Relaxed structures from a DFT study of the reaction Si2H6(g) → SiH3* + SiH3* (dissociative adsorption) at the two atoms of one dimer (bare As and bare As) on clean GaAs(001)-c(4×4)β

They can include metastable forms and reference structures, such as a clean host or a free molecule. Learned potentials proposed many of the starting structures, and made any amorphous part.

A slab (As38Ga24H18Si2), relaxed in r2SCAN+rVV10 with the first 28 atoms held:
82
Lattice="11.2954 0 0 0 11.2954 0 0 0 27.5" pbc="T T F"
H 0.589 0.589 6
H 6.237 0.589 6
H 2.235 2.235 6
H 7.882 2.235 6
H 5.058 5.058 6
H 10.706 5.058 6
H 0.589 6.237 6
H 6.237 6.237 6
H 2.235 7.882 6
H 7.882 7.882 6
H 5.058 10.706 6
H 10.706 10.706 6
As 1.412 1.412 6.994
As 7.06 1.412 6.994
As 4.236 4.236 6.994
As 9.883 4.236 6.994
As 1.412 7.06 6.994
As 7.06 7.06 6.994
As 4.236 9.883 6.994
As 9.883 9.883 6.994
Ga 2.824 0 8.406
Ga 8.472 0 8.406
Ga 0 2.824 8.406
Ga 5.648 2.824 8.406
Ga 2.824 5.648 8.406
Ga 8.472 5.648 8.406
Ga 0 8.472 8.406
Ga 5.648 8.472 8.406
As 9.88 1.427 9.821
As 4.219 1.473 9.819
As 1.473 4.219 9.819
As 7.089 4.201 9.815
As 4.201 7.09 9.816
As 9.892 7.111 9.814
As 1.428 9.878 9.82
As 7.11 9.893 9.816
Ga 5.683 0.059 11.179
Ga 5.609 5.609 11.179
Ga 0.06 5.687 11.177
Ga 8.622 8.622 11.247
Ga 0.045 0.042 11.252
Ga 2.892 2.892 11.31
Ga 8.545 2.872 11.252
Ga 2.872 8.546 11.255
As 7.105 7.104 12.394
As 10.015 4.244 12.59
As 4.239 10.017 12.598
As 1.46 1.456 12.661
As 7.102 1.45 12.651
As 1.451 7.103 12.655
As 4.266 4.269 12.801
As 9.985 9.978 12.806
Ga 8.518 5.714 13.746
Ga 5.711 8.514 13.745
Ga 2.868 0.075 14.132
Ga 0.072 2.871 14.116
Ga 8.617 0.252 14.169
Ga 5.601 2.668 14.166
Ga 2.663 5.602 14.173
Ga 0.257 8.612 14.183
As 7.169 4.4 15.264
As 9.805 7.05 15.303
As 4.401 7.173 15.275
As 7.062 9.799 15.288
As 4.202 1.388 15.721
As 10.021 1.564 15.688
As 1.383 4.19 15.72
As 1.566 10.017 15.712
As 6.182 6.176 16.715
As 7.992 7.991 16.747
As 8.897 3.47 16.782
As 10.73 5.289 16.795
As 3.501 8.915 16.797
As 5.326 10.746 16.789
H 9.847 10.176 17.316
H 0.936 7.707 18.177
H 0.136 0.127 18.655
Si 10.452 10.309 18.668
Si 0.166 8.296 19.305
H 9.36 10.635 19.624
H 10.432 7.312 19.729
H 1.1 8.526 20.437

A slab (As38Ga24H18Si2), relaxed in r2SCAN+rVV10 with the first 28 atoms held:
82
Lattice="11.2954 0 0 0 11.2954 0 0 0 27.5" pbc="T T F"
H 0.589 0.589 6
H 6.237 0.589 6
H 2.235 2.235 6
H 7.882 2.235 6
H 5.058 5.058 6
H 10.706 5.058 6
H 0.589 6.237 6
H 6.237 6.237 6
H 2.235 7.882 6
H 7.882 7.882 6
H 5.058 10.706 6
H 10.706 10.706 6
As 1.412 1.412 6.994
As 7.06 1.412 6.994
As 4.236 4.236 6.994
As 9.883 4.236 6.994
As 1.412 7.06 6.994
As 7.06 7.06 6.994
As 4.236 9.883 6.994
As 9.883 9.883 6.994
Ga 2.824 0 8.406
Ga 8.472 0 8.406
Ga 0 2.824 8.406
Ga 5.648 2.824 8.406
Ga 2.824 5.648 8.406
Ga 8.472 5.648 8.406
Ga 0 8.472 8.406
Ga 5.648 8.472 8.406
As 9.878 1.428 9.818
As 4.22 1.473 9.818
As 1.474 4.218 9.818
As 7.09 4.202 9.814
As 4.201 7.09 9.814
As 9.893 7.111 9.815
As 1.426 9.88 9.819
As 7.108 9.894 9.816
Ga 5.684 0.06 11.185
Ga 5.609 5.609 11.179
Ga 0.061 5.685 11.178
Ga 8.621 8.623 11.247
Ga 0.042 0.045 11.25
Ga 2.893 2.89 11.311
Ga 8.545 2.872 11.25
Ga 2.872 8.547 11.25
As 7.104 7.104 12.392
As 10.018 4.237 12.589
As 4.234 10.017 12.596
As 1.456 1.457 12.66
As 7.106 1.454 12.655
As 1.456 7.102 12.651
As 4.268 4.267 12.8
As 9.982 9.984 12.803
Ga 8.514 5.705 13.737
Ga 5.708 8.515 13.74
Ga 2.855 0.067 14.132
Ga 0.073 2.869 14.123
Ga 8.623 0.26 14.179
Ga 5.603 2.669 14.171
Ga 2.674 5.606 14.171
Ga 0.259 8.617 14.17
As 7.177 4.406 15.279
As 9.81 7.056 15.269
As 4.409 7.171 15.276
As 7.058 9.806 15.276
As 4.194 1.383 15.717
As 10.033 1.562 15.709
As 1.386 4.201 15.716
As 1.549 10.017 15.718
As 6.207 6.202 16.724
As 8.025 8.014 16.728
As 8.917 3.489 16.795
As 10.745 5.323 16.785
As 3.486 8.907 16.794
As 5.309 10.738 16.78
H 8.279 0.031 17.778
H 9.781 10.081 19.195
Si 8.605 10.989 19.188
H 6.311 8.785 19.498
H 8.966 0.953 19.889
Si 6.772 9.985 20.245
H 5.637 10.937 20.35
H 7.159 9.554 21.614

A slab (As38Ga24H18Si2), relaxed in r2SCAN+rVV10 with the first 28 atoms held:
82
Lattice="11.2954 0 0 0 11.2954 0 0 0 27.5" pbc="T T F"
H 0.589 0.589 6
H 6.237 0.589 6
H 2.235 2.235 6
H 7.882 2.235 6
H 5.058 5.058 6
H 10.706 5.058 6
H 0.589 6.237 6
H 6.237 6.237 6
H 2.235 7.882 6
H 7.882 7.882 6
H 5.058 10.706 6
H 10.706 10.706 6
As 1.412 1.412 6.994
As 7.06 1.412 6.994
As 4.236 4.236 6.994
As 9.883 4.236 6.994
As 1.412 7.06 6.994
As 7.06 7.06 6.994
As 4.236 9.883 6.994
As 9.883 9.883 6.994
Ga 2.824 0 8.406
Ga 8.472 0 8.406
Ga 0 2.824 8.406
Ga 5.648 2.824 8.406
Ga 2.824 5.648 8.406
Ga 8.472 5.648 8.406
Ga 0 8.472 8.406
Ga 5.648 8.472 8.406
As 9.879 1.427 9.819
As 4.22 1.473 9.819
As 1.474 4.218 9.819
As 7.089 4.202 9.815
As 4.201 7.09 9.815
As 9.892 7.111 9.815
As 1.427 9.88 9.821
As 7.108 9.894 9.817
Ga 5.683 0.059 11.183
Ga 5.609 5.61 11.18
Ga 0.06 5.687 11.176
Ga 8.621 8.623 11.248
Ga 0.044 0.045 11.251
Ga 2.895 2.892 11.311
Ga 8.545 2.87 11.252
Ga 2.873 8.547 11.253
As 7.102 7.107 12.396
As 10.017 4.239 12.587
As 4.235 10.018 12.6
As 7.105 1.449 12.656
As 1.46 1.458 12.66
As 1.453 7.103 12.651
As 4.27 4.267 12.803
As 9.982 9.983 12.805
Ga 8.513 5.706 13.737
Ga 5.711 8.52 13.748
Ga 2.857 0.069 14.134
Ga 0.078 2.874 14.118
Ga 8.621 0.257 14.18
Ga 5.603 2.664 14.173
Ga 2.671 5.606 14.17
Ga 0.259 8.618 14.172
As 7.176 4.399 15.273
As 9.807 7.052 15.275
As 4.402 7.173 15.272
As 7.055 9.804 15.299
As 4.194 1.383 15.722
As 10.032 1.57 15.699
As 1.387 4.2 15.718
As 1.549 10.018 15.718
As 6.185 6.181 16.717
As 8.003 7.982 16.729
As 8.917 3.489 16.793
As 10.744 5.32 16.789
As 3.48 8.903 16.797
As 5.302 10.738 16.799
H 9.872 10.153 17.709
H 8.101 0.463 18.045
Si 9.097 10.899 18.737
H 10.035 0.478 19.486
H 6.67 9.013 19.593
Si 7.974 9.428 20.175
H 8.788 8.209 20.418
H 7.707 10.094 21.477
